Relaxed structures from a DFT study of the reaction CH2C(O)CHC(CH2)O* → CH2C(O)CHC(CH)O* + H* on Rh(111) precovered with 6.0 CO per nm²

They can include metastable forms and reference structures, such as a clean host or a free molecule. Learned potentials proposed many of the starting structures, and made any amorphous part.

A slab (C6O6Rh64), relaxed in rev-vdW-DF2 with the first 32 atoms held:
76
Lattice="10.7803 0 0 -5.3901 9.336 0 0 0 22.5" pbc="T T F"
Rh 0 1.556 6
Rh 2.695 1.556 6
Rh 5.39 1.556 6
Rh 8.085 1.556 6
Rh -1.347 3.89 6
Rh 1.347 3.89 6
Rh 4.043 3.89 6
Rh 6.738 3.89 6
Rh -2.695 6.224 6
Rh 0 6.224 6
Rh 2.695 6.224 6
Rh 5.39 6.224 6
Rh -4.043 8.558 6
Rh -1.348 8.558 6
Rh 1.348 8.558 6
Rh 4.043 8.558 6
Rh 1.347 0.778 8.2
Rh 4.043 0.778 8.2
Rh 6.738 0.778 8.2
Rh 9.433 0.778 8.2
Rh 0 3.112 8.2
Rh 2.695 3.112 8.2
Rh 5.39 3.112 8.2
Rh 8.085 3.112 8.2
Rh -1.347 5.446 8.2
Rh 1.347 5.446 8.2
Rh 4.043 5.446 8.2
Rh 6.738 5.446 8.2
Rh -2.695 7.78 8.2
Rh 0 7.78 8.2
Rh 2.695 7.78 8.2
Rh 5.39 7.78 8.2
Rh 9.424 2.332 10.349
Rh 2.705 0.003 10.356
Rh 5.384 -0.001 10.367
Rh 1.357 2.337 10.358
Rh 4.041 2.338 10.375
Rh 6.732 2.335 10.368
Rh -0.001 4.682 10.367
Rh 2.689 4.675 10.366
Rh 5.386 4.668 10.366
Rh 8.076 4.676 10.364
Rh -1.343 7.002 10.371
Rh 1.347 7.004 10.374
Rh 4.043 7 10.367
Rh 6.725 7.001 10.364
Rh 2.688 9.331 10.37
Rh 5.385 9.331 10.353
Rh 2.629 1.537 12.517
Rh -0.013 1.566 12.512
Rh 8.126 1.592 12.519
Rh -1.36 3.874 12.591
Rh 1.342 3.875 12.588
Rh 6.717 3.859 12.581
Rh -0.045 6.215 12.581
Rh 2.687 6.236 12.65
Rh 5.405 6.244 12.585
Rh -4.049 8.59 12.582
Rh -1.355 8.599 12.581
Rh 4.017 8.587 12.588
Rh 5.385 1.567 12.671
Rh 4.037 3.896 12.673
Rh -2.7 6.227 12.663
Rh 1.34 8.562 12.669
C 2.667 4.654 14.047
C -1.341 5.399 14.031
C -4.062 7.041 14.004
C 5.404 3.132 14.082
C 2.712 7.804 14.072
C -0.03 9.331 14.056
O 2.541 4.606 15.218
O -1.253 5.354 15.207
O 6.622 7.103 15.18
O 2.821 7.854 15.244
O -0.149 9.258 15.227
O 5.513 3.199 15.253
